Relaxed structures: Fm-3m Ir(100) on I4/mmm Sr3Ti2O7(001)

2 cells of Ir(100) on 1 of Sr3Ti2O7(001), with [010] along [010]; the film is strained by +1.7% and +1.7% in the plane and −1.2% along its normal. The learned potential PET-MAD placed the film on the substrate, for up to three pairs of terminations. DFT then relaxed up to 6 Å on each side of the interface, with the rest of the substrate held and the rest of the film rigid, and the same atoms of each slab alone.

The interface (Ir14O14Sr6Ti4), relaxed in r2SCAN+rVV10:
38
Lattice="3.896 0 0 0 3.896 0 0 0 44.8" pbc="T T F"
O 3.892 3.893 6.616
Sr 1.956 1.951 6.817
Ti 0.005 0.002 8.525
O 3.895 1.946 8.565
O 1.947 3.894 8.565
Sr 1.953 1.949 10.548
O 3.894 3.894 10.533
Ti 0 0 12.502
O 1.948 0 12.473
O 0 1.948 12.473
Sr 1.948 1.948 14.27
O 0 0 14.459
O 1.948 1.948 16.745
Sr 0 0 16.934
O 1.948 0 18.732
O 0 1.948 18.732
Ti 1.948 1.948 18.702
Sr 3.895 0 20.669
O 1.948 1.948 20.678
O 1.948 0 22.603
O 0 1.948 22.602
Ti 1.946 1.948 22.649
Sr 3.894 0.001 24.326
O 1.95 1.948 24.622
Ir 1.953 1.948 26.816
Ir 0.006 0 27.127
Ir 1.954 0 28.805
Ir 0.005 1.948 28.805
Ir 0.005 0 30.734
Ir 1.953 1.948 30.692
Ir 1.953 0 32.604
Ir 0.005 1.948 32.604
Ir 1.953 1.947 34.513
Ir 0.005 3.895 34.513
Ir 0.007 1.946 36.42
Ir 1.955 3.894 36.42
Ir 1.958 1.946 38.209
Ir 0.01 3.894 38.209

The strained slab of Fm-3m Ir(100) alone (Ir14), relaxed in r2SCAN+rVV10:
14
Lattice="3.896 0 0 0 3.896 0 0 0 25.6" pbc="T T F"
Ir 0.006 0 7.22
Ir 1.954 1.948 7.22
Ir 1.954 0 8.995
Ir 0.005 1.948 8.995
Ir 0.006 0 10.931
Ir 1.954 1.948 10.931
Ir 1.954 0 12.799
Ir 0.006 1.948 12.799
Ir 0.006 0 14.708
Ir 1.954 1.948 14.708
Ir 0.007 1.947 16.616
Ir 1.955 3.895 16.616
Ir 1.958 1.946 18.404
Ir 0.01 3.894 18.404
